Relaxed crystal structures

KY2AgO5 (P4/mbm), relaxed in r2SCAN:
{"group": "P4/mbm", "cell": {"a": 6.517, "c": 5.845}, "sites": [["K", "2a", 0, 0, 0], ["Y", "4h", 0.1763, 0.6763, 0.5], ["Ag", "2d", 0, 0.5, 0], ["O", "2b", 0, 0, 0.5], ["O", "8k", 0.3635, 0.8635, 0.2596]]}

Y2CuScO6 (P-1), relaxed in r2SCAN:
{"group": "P-1", "cell": {"a": 3.405, "b": 5.296, "c": 6.906, "alpha": 88.64, "beta": 101.27, "gamma": 91.23}, "sites": [["Cu", "1a", 0, 0, 0], ["Sc", "1b", 0, 0, 0.5], ["Y", "2i", 0.3953, 0.4631, 0.2343], ["O", "2i", 0.8881, 0.1674, 0.2136], ["O", "2i", 0.8364, 0.695, 0.0944], ["O", "2i", 0.5289, 0.2465, 0.5322]]}

LuY2CuO6 (P2/c), relaxed in r2SCAN:
{"group": "P2/c", "cell": {"a": 5.355, "b": 3.511, "c": 13.489, "beta": 90.2}, "sites": [["Cu", "2a", 0, 0, 0], ["Lu", "2e", 0, 0.7985, 0.25], ["Y", "4g", 0.4662, 0.2993, 0.1157], ["O", "4g", 0.1855, 0.8038, 0.1026], ["O", "4g", 0.7043, 0.8005, 0.0517], ["O", "4g", 0.2542, 0.3019, 0.2637]]}

LuY2CuO6 (Cmme), relaxed in r2SCAN:
{"group": "Cmme", "cell": {"a": 8.341, "b": 10.963, "c": 5.572}, "sites": [["Lu", "4a", 0.25, 0, 0], ["Y", "4d", 0, 0, 0.5], ["Y", "4g", 0, 0.25, 0.0765], ["Cu", "4f", 0.25, 0.25, 0.5], ["O", "8m", 0, 0.091, 0.8479], ["O", "16o", 0.1736, 0.1314, 0.2946]]}

LaY2AuO6 (P-1), relaxed in r2SCAN:
{"group": "P-1", "cell": {"a": 3.783, "b": 5.635, "c": 6.85, "alpha": 92.77, "beta": 104.19, "gamma": 90.72}, "sites": [["Au", "1a", 0, 0, 0], ["La", "1b", 0, 0, 0.5], ["Y", "2i", 0.3804, 0.4736, 0.231], ["O", "2i", 0.8608, 0.235, 0.1937], ["O", "2i", 0.849, 0.7085, 0.1262], ["O", "2i", 0.509, 0.2644, 0.5128]]}
